Relaxed structures: P-421c Pd4Se(001) on C2/m Y2Si2O7(110)

4 cells of Pd4Se(001) on 4 of Y2Si2O7(110), with [100] along [1-14]; the film is strained by −0.4% and −3.9% in the plane and +3.5% along its normal. The learned potential PET-MAD placed the film on the substrate, for up to three pairs of terminations. DFT then relaxed up to 6 Å on each side of the interface, with the rest of the substrate held and the rest of the film rigid, and the same atoms of each slab alone.

The interface (112 O, 80 Pd, 20 Se, 32 Si and 32 Y atoms), relaxed in r2SCAN+rVV10:
276
Lattice="8.7362 5.6056 0 -1.3984 11.2112 0 0 0 50.4" pbc="T T F"
O 3.627 8.333 7.439
O 8.345 8.333 7.439
O 2.928 13.939 7.439
O 7.645 13.939 7.439
O 2.138 6.006 7.7
O 6.856 6.006 7.7
O 1.439 11.612 7.7
O 6.157 11.612 7.7
Y 1.137 4.125 8.05
Y 5.854 4.125 8.05
Y 0.437 9.73 8.05
Y 5.155 9.73 8.05
Si 2.801 7.308 8.383
Si 7.519 7.308 8.383
Si 2.102 12.914 8.383
Si 6.82 12.914 8.383
O 2.367 2.684 9.11
O 1.668 8.289 9.11
O 6.386 8.289 9.11
O 5.687 13.895 9.11
O 3.753 6.787 9.64
O 8.471 6.787 9.64
O 3.054 12.393 9.64
O 7.772 12.393 9.64
O 0.442 4.527 10.052
O 5.159 4.527 10.052
O -0.257 10.133 10.052
O 4.46 10.133 10.052
Si -0.436 5.719 10.759
Si 4.281 5.719 10.759
Si -1.136 11.325 10.759
Si 3.582 11.325 10.759
Y 1.892 3.091 11.253
Y 1.193 8.697 11.253
Y 5.91 8.697 11.253
Y 5.211 14.303 11.253
O 3.042 5.031 11.552
O 7.76 5.031 11.552
O 2.343 10.637 11.552
O 7.06 10.637 11.552
O 1.179 1.02 11.759
O 0.48 6.625 11.759
O 5.198 6.625 11.759
O 4.498 12.231 11.759
O 3.34 2.363 12.903
O 0.746 4.017 12.933
O 5.464 4.017 12.933
O 2.641 7.969 12.903
O 7.359 7.969 12.903
O 0.047 9.623 12.933
O 4.765 9.623 12.933
O 6.659 13.575 12.903
Y 1.921 5.892 13.332
Y 6.639 5.892 13.332
Y 1.222 11.498 13.332
Y 5.939 11.498 13.332
Si 4.264 3.362 13.804
Si 3.565 8.968 13.804
Si 8.283 8.968 13.804
Si 7.584 14.574 13.804
O 3.34 4.506 14.513
O 2.641 10.112 14.513
O 7.359 10.112 14.513
O 6.659 15.717 14.513
O 0.261 2.48 14.979
O -0.438 8.086 14.979
O 4.28 8.086 14.979
O 3.58 13.691 14.979
O 1.201 6.06 15.445
O 5.918 6.06 15.445
O 0.502 11.666 15.445
O 5.219 11.666 15.445
Si 0.976 1.598 16.154
Si 0.276 7.204 16.154
Si 4.994 7.204 16.154
Si 4.295 12.809 16.154
Y 2.62 4.674 16.627
Y 1.921 10.28 16.627
Y 6.639 10.28 16.627
Y 5.939 15.885 16.627
O 3.795 6.549 17.025
O 8.512 6.549 17.025
O 3.095 12.155 17.025
O 7.813 12.155 17.025
O 1.9 2.597 17.055
O 1.201 8.203 17.055
O 5.918 8.203 17.055
O 5.219 13.809 17.055
O 4.039 3.926 18.287
O 1.445 5.58 18.316
O 6.163 5.58 18.316
O 3.34 9.532 18.287
O 8.058 9.532 18.287
O 0.746 11.185 18.316
O 5.464 11.185 18.316
O 7.359 15.137 18.287
Y 2.62 7.455 18.715
Y 7.338 7.455 18.715
Y 1.921 13.06 18.715
Y 6.639 13.06 18.715
Si 0.246 4.925 19.188
Si 4.964 4.925 19.188
Si -0.453 10.531 19.188
Si 4.264 10.531 19.188
O 0.021 0.463 19.896
O -0.678 6.069 19.896
O 4.039 6.069 19.896
O 3.34 11.675 19.896
O 0.96 4.043 20.363
O 5.678 4.043 20.363
O 0.261 9.649 20.363
O 4.979 9.649 20.363
O 2.599 2.017 20.829
O 1.9 7.623 20.829
O 6.618 7.623 20.829
O 5.918 13.228 20.829
Si 1.675 3.161 21.537
Si 0.976 8.766 21.537
Si 5.693 8.766 21.537
Si 4.994 14.372 21.537
Y 3.319 6.237 22.01
Y 8.037 6.237 22.01
Y 2.62 11.842 22.01
Y 7.338 11.842 22.01
O 0.475 2.506 22.409
O 2.599 4.16 22.438
O -0.224 8.112 22.409
O 4.494 8.112 22.409
O 1.9 9.765 22.438
O 6.618 9.765 22.438
O 3.795 13.717 22.409
O 5.918 15.371 22.438
O 0.079 5.509 23.509
O 4.73 5.513 23.569
O -0.695 11.139 23.564
O 4.05 11.104 23.644
O 2.164 7.179 23.73
O 6.911 7.103 23.799
O 1.47 12.735 23.78
O 6.241 12.67 23.834
Y 8.118 9.036 24.04
Y 7.407 14.646 24.046
Y 4.033 3.438 24.133
Y 3.338 9.028 24.131
Si 0.994 6.389 24.532
Si 5.654 6.418 24.56
Si 0.236 12.03 24.577
Si 4.969 12.035 24.618
O 4.795 7.595 25.308
O 4.111 13.243 25.3
O 0.767 1.962 25.364
O 0.089 7.478 25.367
O 1.735 5.274 25.464
O 0.853 10.803 25.496
O 6.15 5.27 25.633
O 5.436 11.011 25.839
O 7.782 9.769 26.045
O 6.874 14.987 26.138
O 3.576 3.702 26.328
O 2.827 9.307 26.353
Si 7.19 4.809 26.816
Si 2.46 4.798 26.869
Si 1.685 10.397 26.859
Si 6.547 10.414 26.896
Y -0.717 7.96 27.317
Y -0.14 2.544 27.376
O 7.881 6.099 27.441
Y 4.194 7.924 27.404
Y 3.446 13.505 27.375
O 2.33 11.708 27.498
O 3.181 6.064 27.562
O 6.079 9.077 27.7
O 1.394 4.007 27.775
O 0.662 9.597 27.838
O 7.037 11.643 27.844
O 5.015 15.014 27.846
Se 4.007 10.291 29.642
Se 3.165 3.206 29.739
Se 6.382 6.285 29.797
Se 0.713 7.342 29.78
Pd 0.546 9.933 30.031
Pd 5.044 14.951 30.026
Pd 7.73 11.041 30.092
Pd 1.703 1.427 30.436
Pd 7.906 8.108 30.442
Pd 5.189 12.271 30.433
Pd 4.089 5.308 30.641
Pd 2.929 8.313 30.608
Pd 7.512 13.742 31.194
Pd 1.425 4.02 31.265
Pd 8.209 5.49 31.385
Pd 5.546 9.736 31.435
Pd 2.681 11.072 31.511
Pd 2.936 13.732 31.702
Pd 5.759 7.13 31.924
Pd 1.1 6.569 31.973
Se 7.914 9.821 32.244
Se 5.371 14.034 32.244
Se 0.321 10.952 32.263
Se 3.45 6.843 32.543
Pd 1.983 2.029 33.264
Pd 3.37 4.586 33.326
Pd 3.46 9.128 33.349
Pd 4.826 11.807 33.264
Pd 6.174 4.854 33.408
Pd 7.979 7.589 33.398
Pd 0.641 8.876 33.394
Pd 7.562 11.889 33.42
Pd 0.598 4.287 34.397
Pd 6.243 9.536 34.368
Pd -0.98 10.918 34.437
Pd 2.074 11.273 34.426
Pd 3.376 13.708 34.515
Pd 6.444 14.123 34.487
Pd 1.92 6.687 34.568
Pd 4.957 7.1 34.566
Se 2.688 3.393 35.364
Se 7.056 6.196 35.364
Se -0.195 7.597 35.364
Se 4.173 10.4 35.364
Pd 1.747 1.36 36.273
Pd 6.115 4.163 36.273
Pd 3.625 5.425 36.274
Pd 7.993 8.228 36.274
Pd 3.231 8.367 36.273
Pd 0.742 9.629 36.274
Pd 7.6 11.17 36.273
Pd 5.11 12.432 36.274
Pd 4.026 2.646 37.384
Pd 1.344 4.133 37.388
Pd 8.394 5.449 37.384
Pd 1.143 6.85 37.384
Pd 5.712 6.936 37.388
Pd 5.511 9.653 37.384
Pd 2.829 11.14 37.388
Pd 7.197 13.943 37.388
Se 3.427 6.895 38.282
Se 7.795 9.698 38.282
Se 0.543 11.099 38.282
Se 4.911 13.902 38.282
Pd 1.921 2.121 39.194
Pd 3.461 4.66 39.194
Pd 6.289 4.924 39.194
Pd 7.829 7.462 39.194
Pd 0.577 8.864 39.194
Pd 3.406 9.128 39.194
Pd 4.945 11.667 39.194
Pd 7.774 11.931 39.194
Pd 0.565 4.271 40.279
Pd 1.929 6.714 40.28
Pd 4.933 7.073 40.279
Pd 6.297 9.517 40.28
Pd -0.954 10.918 40.28
Pd 2.049 11.278 40.279
Pd 3.414 13.721 40.28
Pd 6.417 14.08 40.279
Se 2.69 3.391 41.255
Se 7.058 6.194 41.255
Se -0.194 7.595 41.255
Se 4.174 10.398 41.255
Pd 1.797 1.33 42.159
Pd 6.165 4.133 42.159
Pd 3.587 5.451 42.156
Pd 3.281 8.337 42.159
Pd 7.955 8.253 42.156
Pd 0.704 9.655 42.156
Pd 7.649 11.139 42.159
Pd 5.072 12.458 42.156
Pd 1.225 4.147 43.001
Pd 1.275 6.84 43.001
Pd 5.593 6.949 43.001
Pd 5.644 9.642 43.001
Pd 2.71 11.154 43.001
Pd 2.76 13.847 43.001
Pd 7.078 13.956 43.001
Pd 7.128 16.649 43.001

The strained slab of P-421c Pd4Se(001) alone (80 Pd and 20 Se atoms), relaxed in r2SCAN+rVV10:
100
Lattice="8.7362 5.6056 0 -1.3984 11.2112 0 0 0 26.88" pbc="T T F"
Se 2.662 3.399 6.735
Se 7.019 6.204 6.735
Se -0.226 7.604 6.735
Se 4.14 10.407 6.736
Pd 1.726 1.396 7.717
Pd 6.093 4.196 7.717
Pd 3.596 5.403 7.718
Pd 7.963 8.204 7.717
Pd 3.21 8.402 7.718
Pd 0.712 9.607 7.717
Pd 7.579 11.204 7.716
Pd 5.081 12.408 7.718
Pd 4 2.653 8.666
Pd 1.321 4.144 8.665
Pd 8.367 5.457 8.662
Pd 1.116 6.857 8.664
Pd 5.688 6.947 8.67
Pd 5.485 9.661 8.664
Pd 2.805 11.151 8.668
Pd 7.175 13.954 8.668
Se 3.4 6.902 9.635
Se 7.771 9.704 9.634
Se 0.516 11.106 9.634
Se 4.888 13.908 9.635
Pd 1.878 2.139 10.537
Pd 3.445 4.656 10.538
Pd 6.246 4.941 10.538
Pd 7.814 7.459 10.538
Pd 0.563 8.861 10.538
Pd 3.363 9.146 10.538
Pd 4.93 11.663 10.538
Pd 7.73 11.948 10.538
Pd 0.553 4.303 11.639
Pd 1.885 6.695 11.638
Pd 4.921 7.106 11.639
Pd 6.253 9.498 11.638
Pd -0.998 10.899 11.638
Pd 2.037 11.31 11.638
Pd 3.37 13.702 11.638
Pd 6.406 14.113 11.639
Se 2.661 3.398 12.543
Se 7.03 6.201 12.543
Se -0.222 7.602 12.543
Se 4.146 10.405 12.543
Pd 1.72 1.365 13.452
Pd 6.088 4.168 13.452
Pd 3.598 5.43 13.452
Pd 7.966 8.233 13.452
Pd 3.205 8.372 13.452
Pd 0.715 9.634 13.452
Pd 7.573 11.175 13.452
Pd 5.083 12.437 13.452
Pd 3.999 2.651 14.563
Pd 1.317 4.138 14.566
Pd 8.367 5.454 14.563
Pd 1.116 6.856 14.563
Pd 5.686 6.941 14.566
Pd 5.484 9.659 14.563
Pd 2.802 11.145 14.566
Pd 7.17 13.948 14.566
Se 3.4 6.9 15.461
Se 7.768 9.703 15.461
Se 0.517 11.104 15.461
Se 4.885 13.907 15.461
Pd 1.894 2.126 16.373
Pd 3.434 4.665 16.372
Pd 6.262 4.929 16.373
Pd 7.802 7.468 16.372
Pd 0.551 8.869 16.372
Pd 3.379 9.133 16.373
Pd 4.919 11.672 16.372
Pd 7.747 11.936 16.373
Pd 0.538 4.276 17.458
Pd 1.902 6.72 17.459
Pd 4.906 7.079 17.458
Pd 6.27 9.522 17.459
Pd -0.981 10.924 17.459
Pd 2.023 11.283 17.458
Pd 3.387 13.727 17.459
Pd 6.391 14.086 17.458
Se 2.663 3.396 18.433
Se 7.031 6.199 18.433
Se -0.221 7.601 18.433
Se 4.148 10.403 18.433
Pd 1.77 1.335 19.338
Pd 6.138 4.138 19.338
Pd 3.56 5.456 19.334
Pd 3.255 8.342 19.338
Pd 7.928 8.259 19.334
Pd 0.677 9.66 19.334
Pd 7.623 11.145 19.338
Pd 5.045 12.463 19.334
Pd 1.198 4.152 20.18
Pd 1.249 6.845 20.18
Pd 5.566 6.955 20.18
Pd 5.617 9.648 20.18
Pd 2.683 11.159 20.18
Pd 2.734 13.852 20.18
Pd 7.051 13.962 20.18
Pd 7.102 16.655 20.18
